Relaxed structures: SrCoSi

In SrCoSi, every Co atom was replaced by Ni or Rh. Each began in the structure of SrCoSi, and the atoms and the lattice relaxed within its symmetry.

SrCoSi (P4/nmm), relaxed in BEEF-vdW (VASP):
{"group": "P4/nmm", "origin": 2, "cell": {"a": 3.931, "c": 8.95}, "sites": [["Co", "2a", 0.25, 0.75, 0], ["Si", "2c", 0.25, 0.25, 0.1283], ["Sr", "2c", 0.25, 0.25, 0.6989]]}

SrCoSi (P4/nmm), relaxed in HISS+SOC (our DFT code):
{"group": "P4/nmm", "origin": 2, "cell": {"a": 3.901, "c": 8.927}, "sites": [["Co", "2a", 0.25, 0.75, 0], ["Si", "2c", 0.25, 0.25, 0.1159], ["Sr", "2c", 0.25, 0.25, 0.7036]]}

SrNiSi (P4/nmm), relaxed in BEEF-vdW (VASP):
{"group": "P4/nmm", "origin": 2, "cell": {"a": 4.044, "c": 8.681}, "sites": [["Ni", "2a", 0.25, 0.75, 0], ["Si", "2c", 0.25, 0.25, 0.1299], ["Sr", "2c", 0.25, 0.25, 0.7005]]}

SrNiSi (P4/nmm), relaxed in r2SCAN+rVV10 (our DFT code):
{"group": "P4/nmm", "origin": 2, "cell": {"a": 3.973, "c": 8.774}, "sites": [["Ni", "2a", 0.25, 0.75, 0], ["Si", "2c", 0.25, 0.25, 0.1262], ["Sr", "2c", 0.25, 0.25, 0.7002]]}

SrNiSi (P4/nmm), relaxed in HISS+SOC (our DFT code):
{"group": "P4/nmm", "origin": 2, "cell": {"a": 4.051, "c": 8.746}, "sites": [["Ni", "2a", 0.25, 0.75, 0], ["Si", "2c", 0.25, 0.25, 0.1123], ["Sr", "2c", 0.25, 0.25, 0.7076]]}

SrNiSi (P4/nmm), relaxed in HSE06 (our DFT code):
{"group": "P4/nmm", "origin": 2, "cell": {"a": 4.044, "c": 8.742}, "sites": [["Ni", "2a", 0.25, 0.75, 0], ["Si", "2c", 0.25, 0.25, 0.117], ["Sr", "2c", 0.25, 0.25, 0.7052]]}

SrRhSi (P4/nmm), relaxed in r2SCAN (our DFT code):
{"group": "P4/nmm", "origin": 2, "cell": {"a": 4.074, "c": 8.98}, "sites": [["Rh", "2a", 0.25, 0.75, 0], ["Si", "2c", 0.25, 0.25, 0.1356], ["Sr", "2c", 0.25, 0.25, 0.6966]]}

SrRhSi (P4/nmm), relaxed in BEEF-vdW (VASP):
{"group": "P4/nmm", "origin": 2, "cell": {"a": 4.117, "c": 8.774}, "sites": [["Rh", "2a", 0.25, 0.75, 0], ["Si", "2c", 0.25, 0.25, 0.142], ["Sr", "2c", 0.25, 0.25, 0.6923]]}

SrRhSi (P4/nmm), relaxed in r2SCAN+rVV10 (our DFT code):
{"group": "P4/nmm", "origin": 2, "cell": {"a": 4.065, "c": 8.825}, "sites": [["Rh", "2a", 0.25, 0.75, 0], ["Si", "2c", 0.25, 0.25, 0.1383], ["Sr", "2c", 0.25, 0.25, 0.6933]]}

SrRhSi (P4/nmm), relaxed in HISS+SOC (our DFT code):
{"group": "P4/nmm", "origin": 2, "cell": {"a": 4.057, "c": 8.945}, "sites": [["Rh", "2a", 0.25, 0.75, 0], ["Si", "2c", 0.25, 0.25, 0.1322], ["Sr", "2c", 0.25, 0.25, 0.6964]]}

SrRhSi (P4/nmm), relaxed in HSE06 (our DFT code):
{"group": "P4/nmm", "origin": 2, "cell": {"a": 4.062, "c": 8.92}, "sites": [["Rh", "2a", 0.25, 0.75, 0], ["Si", "2c", 0.25, 0.25, 0.1345], ["Sr", "2c", 0.25, 0.25, 0.6946]]}

SrRhSi (P4/nmm), held on the lattice of SrCoSi, relaxed in r2SCAN (our DFT code):
{"group": "P4/nmm", "origin": 2, "cell": {"a": 3.89, "c": 9.091}, "sites": [["Rh", "2a", 0.25, 0.75, 0], ["Si", "2c", 0.25, 0.25, 0.142], ["Sr", "2c", 0.25, 0.25, 0.6854]]}

SrRhSi (P4/nmm), held on the lattice of SrCoSi, relaxed in PBEsol (our DFT code):
{"group": "P4/nmm", "origin": 2, "cell": {"a": 3.868, "c": 8.791}, "sites": [["Rh", "2a", 0.25, 0.75, 0], ["Si", "2c", 0.25, 0.25, 0.1489], ["Sr", "2c", 0.25, 0.25, 0.6805]]}

SrRhSi (P4/nmm), held on the lattice of SrCoSi, relaxed in BEEF-vdW (VASP):
{"group": "P4/nmm", "origin": 2, "cell": {"a": 3.931, "c": 8.948}, "sites": [["Rh", "2a", 0.25, 0.75, 0], ["Si", "2c", 0.25, 0.25, 0.1472], ["Sr", "2c", 0.25, 0.25, 0.6829]]}

SrRhSi (P4/nmm), held on the lattice of SrCoSi, relaxed in r2SCAN+rVV10 (our DFT code):
{"group": "P4/nmm", "origin": 2, "cell": {"a": 3.879, "c": 8.988}, "sites": [["Rh", "2a", 0.25, 0.75, 0], ["Si", "2c", 0.25, 0.25, 0.1442], ["Sr", "2c", 0.25, 0.25, 0.6832]]}

SrRhSi (P4/nmm), held on the lattice of SrCoSi, relaxed in HISS+SOC (our DFT code):
{"group": "P4/nmm", "origin": 2, "cell": {"a": 3.901, "c": 8.928}, "sites": [["Rh", "2a", 0.25, 0.75, 0], ["Si", "2c", 0.25, 0.25, 0.1391], ["Sr", "2c", 0.25, 0.25, 0.6866]]}

SrRhSi (P4/nmm), held on the lattice of SrCoSi, relaxed in HSE06 (our DFT code):
{"group": "P4/nmm", "origin": 2, "cell": {"a": 3.897, "c": 8.959}, "sites": [["Rh", "2a", 0.25, 0.75, 0], ["Si", "2c", 0.25, 0.25, 0.1409], ["Sr", "2c", 0.25, 0.25, 0.6854]]}
